Relaxed surfaces of In3Na3Sn5 (P-43m)

Miller indices refer to the conventional cell with roughly a = 6.9 Å. A slab's termination, or an adsorbate's site, needn't be the most stable one. Unless it was free, the lattice is the bulk crystal's, which may come from another functional.

A (110) slab (9 In, 9 Na and 15 Sn atoms), relaxed in r2SCAN+rVV10 with the first 11 atoms held:
33
Lattice="6.8413 0 0 0 9.675 0 0 0 27.0366" pbc="T T F"
Sn 0 0 12.248
Na 3.421 0 12.248
Sn 5.044 2.542 12.248
In 0 4.838 12.248
Sn 5.044 7.134 12.248
Sn 1.797 4.838 14.544
Na 0 2.419 14.666
In 3.421 2.419 14.666
Na 0 7.256 14.666
In 3.421 7.256 14.666
Sn 1.797 0 14.789
Na 2.881 4.838 6.745
Sn 4.982 2.501 7.21
Sn 4.982 7.174 7.21
In 6.291 0 7.851
Sn 6.525 4.838 7.941
Sn 1.812 0 9.653
In 3.488 2.429 9.771
In 3.488 7.246 9.771
Na 0.039 2.411 9.864
Sn 1.892 4.838 9.95
Na 0.039 7.264 9.864
Sn 6.79 4.838 17.022
Sn 5.112 2.268 17.117
Na 3.467 4.838 17.068
Sn 5.112 7.407 17.117
In 0.135 0 17.202
In 2.87 2.336 18.922
In 2.87 7.339 18.922
Sn 1.48 4.838 19.538
Sn 1.549 0 19.781
Na 6.369 2.403 20.061
Na 6.369 7.272 20.061

A (110) slab (9 In, 9 Na and 15 Sn atoms), relaxed in r2SCAN+rVV10 with the first 17 atoms held:
33
Lattice="6.8413 0 0 0 9.675 0 0 0 29.3326" pbc="T T F"
Sn 1.797 0 12.125
Na 0 2.419 12.248
In 3.421 2.419 12.248
Na 0 7.256 12.248
In 3.421 7.256 12.248
Sn 1.797 4.838 12.37
Sn 0 0 14.666
Na 3.421 0 14.666
Sn 5.044 2.542 14.666
In 0 4.838 14.666
Sn 5.044 7.134 14.666
Sn 1.797 4.838 16.962
Na 0 2.419 17.085
In 3.421 2.419 17.085
Na 0 7.256 17.085
In 3.421 7.256 17.085
Sn 1.797 0 17.208
Na 0.04 6.991 7.896
Sn 2.083 9.173 8.786
In 2.286 2.273 9.116
Na 3.532 5.073 9.399
Sn 4.434 7.796 9.614
Sn 5.157 2.523 9.72
Sn 0.44 4.499 9.72
In 6.369 0.03 10.138
In 6.369 0.03 19.195
Sn 5.157 2.523 19.613
Sn 0.44 4.499 19.613
Sn 4.434 7.796 19.718
Na 3.532 5.073 19.934
In 2.286 2.273 20.217
Sn 2.083 9.173 20.547
Na 0.04 6.991 21.437

A (111) slab (9 In, 9 Na and 15 Sn atoms), relaxed in r2SCAN+rVV10 with the first 11 atoms held:
33
Lattice="9.675 0 0 4.8375 8.3788 0 0 0 24.6946" pbc="T T F"
Na 4.838 0 11.36
Na 2.419 4.189 11.36
Na 7.256 4.189 11.36
Sn 2.296 1.326 12.297
Sn 7.379 1.326 12.297
Sn 4.838 5.728 12.297
Sn 9.675 5.586 12.498
Sn 4.838 2.793 13.335
In 9.675 2.793 13.335
In 7.256 6.982 13.335
In 12.094 6.982 13.335
Na 9.675 2.603 7.144
Na 7.092 7.077 7.144
Na 12.258 7.077 7.144
Sn 7.274 4.2 8.233
Sn 12.076 4.2 8.233
Sn 9.675 8.358 8.233
Sn 0 0 9.078
In 2.524 1.457 9.34
In 7.151 1.457 9.34
In 4.838 5.465 9.34
Sn 9.675 5.586 9.485
Na 2.373 1.37 15.257
Na 7.302 1.37 15.257
Na 4.838 5.638 15.257
Sn 9.675 2.728 16.429
Sn 7.2 7.015 16.429
Sn 12.15 7.015 16.429
Sn 4.838 2.793 16.48
In 7.338 4.237 16.838
In 12.012 4.237 16.838
In 9.675 8.284 16.838
Sn 0 0 17.688

A (221) slab (15 In, 15 Na and 25 Sn atoms), relaxed in r2SCAN+rVV10 with the first 19 atoms held:
55
Lattice="9.675 0 0 4.8375 14.5126 0 0 0 26.2222" pbc="T T F"
Sn 2.296 3.143 11.372
Sn 7.379 3.143 11.372
Sn 4.838 4.838 11.971
In 9.675 4.838 11.971
Na 7.256 12.094 11.971
Na 12.094 12.094 11.971
Sn 4.838 13.829 12.454
Sn 9.675 13.747 12.686
In 2.419 0.806 13.111
In 7.256 0.806 13.111
Na 4.838 8.063 13.111
Sn 7.379 9.593 13.652
Sn 11.971 9.593 13.652
Na 2.419 4.031 14.251
Na 7.256 4.031 14.251
Sn 4.838 11.288 14.251
In 9.675 11.288 14.251
Sn 9.675 5.767 14.735
Sn 4.838 5.685 14.966
Na 7.253 13.318 6.782
Na 12.097 13.318 6.782
Sn 9.675 0.61 7.727
Sn 4.838 0.474 7.918
Na 9.675 9.451 8.297
In 2.338 1.579 8.937
In 7.337 1.579 8.937
Sn 7.219 11.181 8.987
Sn 12.131 11.181 8.987
Na 2.249 5.637 9.387
Na 7.426 5.637 9.387
In 4.838 12.838 9.627
Sn 9.675 12.734 9.829
Sn 4.838 7.178 10.105
Sn 9.675 7.452 10.817
In 7.142 8.903 10.796
In 12.208 8.903 10.796
Na 4.838 1.616 10.854
Na 4.838 14.506 15.34
In 7.307 7.264 15.428
In 12.043 7.264 15.428
Sn 2.41 1.629 16.072
Sn 7.265 1.629 16.072
In 4.838 3.083 16.2
Na 7.232 10.343 16.533
Na 12.118 10.343 16.533
Sn 9.675 3.294 16.566
Sn 9.675 12.093 17.197
In 7.273 13.568 17.236
In 12.077 13.568 17.236
Sn 4.838 12.039 17.333
In 4.838 9.192 18.277
Sn 9.675 9.376 18.277
Sn 7.31 7.713 18.373
Sn 12.04 7.713 18.373
Na 9.675 5.631 18.657

A (211) slab (12 In, 12 Na and 20 Sn atoms), relaxed in r2SCAN+rVV10 with the first 22 atoms held:
44
Lattice="9.675 0 0 0 11.8495 0 0 0 24.5953" pbc="T T F"
In 0 0 10.203
Sn 4.838 0 10.203
Sn 4.838 3.113 10.203
Na 0 5.925 10.203
Sn 0 2.912 10.345
Sn 2.542 6.862 11.529
Sn 7.134 6.862 11.529
In 2.419 3.95 11.599
In 7.256 3.95 11.599
Na 2.419 9.875 11.599
Na 7.256 9.875 11.599
Na 4.838 1.975 12.996
Sn 0 7.9 12.996
In 4.838 7.9 12.996
Sn 0 11.012 12.996
Sn 4.838 10.812 13.138
Sn 2.296 2.912 14.321
Sn 7.379 2.912 14.321
In 2.419 0 14.392
In 7.256 0 14.392
Na 2.419 5.925 14.392
Na 7.256 5.925 14.392
Sn 9.499 6.912 7.078
Na 4.84 9.901 7.184
Na 2.934 2.07 7.629
Sn 0.666 4.185 7.674
Na 7.378 2.455 8.234
Sn 7.293 11.143 8.636
In 3.248 5.154 8.702
In 1.729 8.382 8.651
Sn 2.389 11.156 8.659
In 7.661 8.263 8.856
Sn 4.639 7.593 9.45
Sn 4.838 3.856 15.751
In 0.006 4.032 15.763
Sn 4.84 6.795 15.872
Sn 0.017 7.092 15.931
Na 0.008 10.617 16.44
In 2.583 8.429 16.509
In 7.109 8.439 16.472
Sn 3.344 11.075 17.098
Sn 6.345 11.071 17.103
Na 7.083 2.231 17.44
Na 2.602 2.237 17.452

A (210) slab (12 In, 12 Na and 20 Sn atoms), relaxed in r2SCAN+rVV10 with the first 17 atoms held:
44
Lattice="6.8413 0 0 0 15.2976 0 0 0 27.9394" pbc="T T F"
Sn 5.044 3.708 12.077
Sn 1.797 11.434 12.232
Sn 0 6.119 12.881
Na 3.421 6.119 12.881
Na 0 13.768 12.881
In 3.421 13.768 12.881
Sn 1.797 0.804 13.529
Sn 5.044 8.53 13.684
Na 0 3.06 14.41
In 3.421 3.06 14.41
In 0 10.708 14.41
Sn 5.044 12.887 15.136
Sn 1.797 5.315 15.292
Sn 0 0 15.94
Na 3.421 0 15.94
Na 0 7.649 15.94
In 3.421 7.649 15.94
Sn 5.218 12.81 8.409
Na 4.69 1.83 8.549
Sn 1.211 2.424 8.725
Na 0.176 9.487 9.158
Sn 3.255 10.79 9.175
Na 6.22 5.026 9.38
Sn 0.993 12.621 9.666
In 2.226 15.234 9.657
In 2.747 4.264 10.282
Sn 1.497 6.88 10.488
Sn 4.878 14.736 10.602
In 6.814 1.562 11.322
In 3.208 8.947 11.461
Na 5.225 11.399 11.628
Sn 1.916 10.001 16.551
Sn 5.117 2.306 16.902
In 6.303 4.92 17.186
Na 6.838 12.067 17.412
Na 1.784 2.559 17.618
In 3.461 12.283 17.581
Sn 4.927 7.073 18.409
Sn 1.561 14.563 18.405
Sn 0.093 9.177 18.84
In 4.168 0.414 18.993
Sn 4.938 11.069 19.838
In 6.017 13.687 19.893
Na 2.845 8.706 20.173

A (310) slab (30 In, 30 Na and 50 Sn atoms), relaxed in r2SCAN+rVV10 with the first 32 atoms held:
110
Lattice="13.6826 0 0 0 21.6341 0 0 0 25.637" pbc="T T F"
Sn 1.797 11.954 11.627
Sn 8.638 11.954 11.627
In 0 6.49 11.737
In 6.841 6.49 11.737
Sn 0 17.307 11.737
Na 3.421 17.307 11.737
Sn 6.841 17.307 11.737
Na 10.262 17.307 11.737
Sn 1.797 1.027 11.847
Sn 8.638 1.027 11.847
Na 0 3.245 12.819
In 3.421 3.245 12.819
Na 6.841 3.245 12.819
In 10.262 3.245 12.819
Sn 5.044 8.544 12.764
Sn 11.885 8.544 12.764
Na 0 14.062 12.819
In 3.421 14.062 12.819
Na 6.841 14.062 12.819
In 10.262 14.062 12.819
Sn 5.044 19.58 12.873
Sn 11.885 19.58 12.873
Sn 1.797 5.463 13.79
Sn 8.638 5.463 13.79
In 0 0 13.9
In 6.841 0 13.9
Sn 0 10.817 13.9
Na 3.421 10.817 13.9
Sn 6.841 10.817 13.9
Na 10.262 10.817 13.9
Sn 1.797 16.171 14.01
Sn 8.638 16.171 14.01
Na 1.289 10.384 7.586
Sn 2.37 13.417 7.556
Na 13.497 4.901 7.695
Na 13.566 15.757 7.719
Na 7.14 16.047 8.108
In 12.511 18.939 8.24
In 10.589 5.811 8.331
Sn 12.362 8.284 8.272
Sn 11.737 0.087 8.366
Na 7.317 5.218 8.42
Sn 11.659 11.241 8.393
Sn 9.889 13.864 8.428
In 10.494 16.773 8.461
Na 9.898 2.49 8.948
In 3.004 15.815 8.899
Sn 4.373 11.989 9.13
In 4.471 7.003 9.158
Sn 4.039 1.475 9.344
Sn 1.432 7.522 9.342
In 7.099 13.088 9.427
Sn 1.539 18.296 9.366
In 0.146 12.977 9.498
Sn 8.408 18.511 9.502
Sn 13.588 2.042 9.616
Sn 6.85 2.247 9.662
Na 2.028 4.368 10.106
Na 6.738 9.68 10.053
Na 6.468 20.782 10.105
Sn 9.088 7.312 10.177
Sn 11.897 14.94 10.504
Sn 11.898 4.4 10.62
In 3.293 9.625 10.585
In 10.327 9.828 10.626
Sn 5.187 15.083 10.575
In 3.306 20.464 10.636
In 10.193 20.554 10.631
Sn 5.044 4.358 10.654
Na 13.584 9.89 10.73
Na 13.641 20.64 10.652
Na 6.743 18.234 14.907
Sn 5.057 2.09 15.017
Sn 11.886 2.132 14.983
Na 6.799 7.484 14.985
In 3.352 7.57 15.006
In 10.148 7.66 15.001
In 3.486 18.296 15.011
Sn 12.028 13.042 15.062
Sn 5.055 13.184 15.133
In 10.135 18.499 15.052
Na 8.87 2.122 15.531
Na 13.309 7.343 15.532
Sn 2.247 20.812 15.46
Na 13.58 18.445 15.584
Sn 0.008 4.243 15.975
Sn 6.747 4.448 16.021
Sn 1.567 9.614 16.135
In 6.988 15.147 16.139
In 0.258 15.036 16.21
Sn 10.881 5.015 16.293
Sn 8.381 9.828 16.271
Sn 8.273 20.602 16.295
Sn 11.214 16.136 16.507
In 11.312 21.121 16.479
Na 3.057 4 16.689
In 9.846 12.309 16.738
Na 0.476 1.273 17.217
In 3.653 11.352 17.176
Sn 3.048 14.26 17.209
Sn 4.817 16.884 17.244
In 3.748 0.68 17.306
Sn 4.896 6.403 17.271
In 5.67 9.185 17.397
Sn 5.52 19.84 17.365
Na 0.299 12.077 17.529
Na 6.655 1.589 17.942
Na 6.725 12.367 17.918
Sn 9.211 14.707 18.081
Na 8.13 17.741 18.051
